Relaxed surfaces of Hf3SnO8 (P1)

Miller indices refer to the conventional cell with roughly a = 5.1 Å, b = 5.2 Å, c = 5.3 Å, alpha = 90.0°, beta = 99.0°, gamma = 90.0°. A slab's termination, or an adsorbate's site, needn't be the most stable one. Unless it was free, the lattice is the bulk crystal's, which may come from another functional.

A (-111) slab (12 Hf, 32 O and 4 Sn atoms), relaxed in r2SCAN with the first 21 atoms held:
48
Lattice="6.9664 0 0 -3.413 6.4865 0 0 0 26.6942" pbc="T T F"
O -0.44 2.95 11.063
O 1.966 6.375 11.199
Hf 1.706 4.024 11.553
Sn 0.047 1.027 11.695
O 1.872 2.033 11.826
O -2.027 6.001 11.776
Hf 3.294 0.498 11.922
Hf -1.947 3.997 12.132
O 0.13 4.959 12.608
O 4.519 1.968 12.688
O 3.089 4.415 13.003
O -0.068 1.317 13.691
O 2.846 0.505 14.158
O -1.715 3.93 14.294
Hf 4.992 1.579 14.649
Sn -0.08 5.068 14.791
O 1.259 3.556 14.872
O 1.745 6.074 14.921
Hf 3.167 4.539 15.018
Hf 1.339 1.552 15.228
O 3.416 2.514 15.704
O 0.258 6.357 7.498
O 3.228 5.361 7.963
O 1.931 2.337 8.133
Hf 1.965 0.016 8.43
O 5.084 2.024 8.472
Sn 3.635 3.487 8.589
O -1.386 4.446 8.596
Hf 1.703 6.433 8.904
Hf -0.001 2.936 8.971
O 0.205 0.919 9.493
O 1.198 4.449 9.61
O 3.184 0.365 9.917
O 3.622 3.721 10.579
O -2.552 6.003 15.745
O -0.623 2.008 16.136
O -0.217 5.305 16.767
O 2.773 4.624 17.181
O 1.58 1.385 17.323
Hf -2.15 5.685 17.848
Sn 3.04 2.717 17.872
O 4.418 1.225 18.126
Hf -0.521 2.13 18.112
O 4.912 3.633 18.301
Hf 1.063 5.616 18.294
O 6.603 0.191 18.73
O 1.088 3.443 18.77
O -0.662 5.834 19.186

A (001) slab (6 Hf, 16 O and 2 Sn atoms), relaxed in r2SCAN with the first 9 atoms held:
24
Lattice="5.0921 0 0 -0.141 5.1321 0 0 0 25.146" pbc="T T F"
O 1.543 3.625 10.714
Hf 2.738 1.957 11.138
Hf 0.125 4.805 11.526
O 4.059 3.199 12.028
O 1.137 1.367 12.294
O 3.714 0.795 12.852
O 0.963 4.06 13.36
Hf 4.968 2.315 13.774
Sn 2.409 5.092 14.322
O 3.662 0.349 7.676
O 0.977 3.133 7.911
Hf 4.882 1.637 8.581
Sn 2.296 4.344 8.794
O 3.586 2.9 9.366
O 1.359 0.792 9.642
O 3.977 0.556 10.291
O 3.597 3.512 14.751
O 1.321 1.431 15.021
O 3.898 1.145 15.684
O 1.465 4.131 16.039
Hf 2.741 2.685 16.587
Hf 0.288 0.24 16.776
O 4.032 3.904 17.493
O 1.478 1.525 17.679

A (111) slab (12 Hf, 32 O and 4 Sn atoms), relaxed in r2SCAN with the first 20 atoms held:
48
Lattice="7.131 0 0 -3.0259 6.7487 0 0 0 25.8646" pbc="T T F"
O 3.53 3.754 10.686
O -0.445 2.996 10.838
Hf 1.52 3.82 11.279
Hf 3.25 0.323 11.504
Sn -1.854 4.319 11.529
Hf -0.111 0.749 11.587
O 1.714 1.692 11.619
O 5.061 0.975 12.116
O -0.029 5.143 12.426
O 4.13 5.732 12.552
O 4.951 3.425 13.313
O 2.015 3.829 13.345
O -0.065 1.521 13.593
O 3.091 0.764 13.745
Hf 5.055 1.587 14.186
Sn 1.681 2.087 14.436
Hf 3.759 4.84 14.41
Hf 0.398 5.266 14.494
O 2.223 6.209 14.525
O -1.561 5.492 15.022
O 0.749 1.122 7.498
O 4.936 1.657 7.733
O -0.086 5.907 7.824
O 3.211 5.229 8.046
Hf -1.977 6.116 8.419
Sn 1.649 6.515 8.543
Hf -0.316 2.387 8.582
O -1.762 3.956 8.647
Hf 3.542 3.035 8.72
O 1.515 3.197 9.18
O 6.551 0.648 9.627
O 3.532 1.209 9.72
O 1.408 5.65 10.43
O -1.561 6.078 10.496
O 3.525 2.897 15.379
O 0.547 3.51 15.516
O 1.463 1.206 16.229
O 5.652 1.669 16.198
O 0.467 5.986 16.649
O 3.555 5.255 16.668
Hf -1.604 6.069 17.013
Sn 5.283 0.005 17.299
Hf 0.261 2.592 17.328
Hf 3.862 2.985 17.391
O -1.426 3.977 17.727
O 0.032 0.57 18.14
O 1.981 3.258 18.053
O 4.193 1.3 18.366
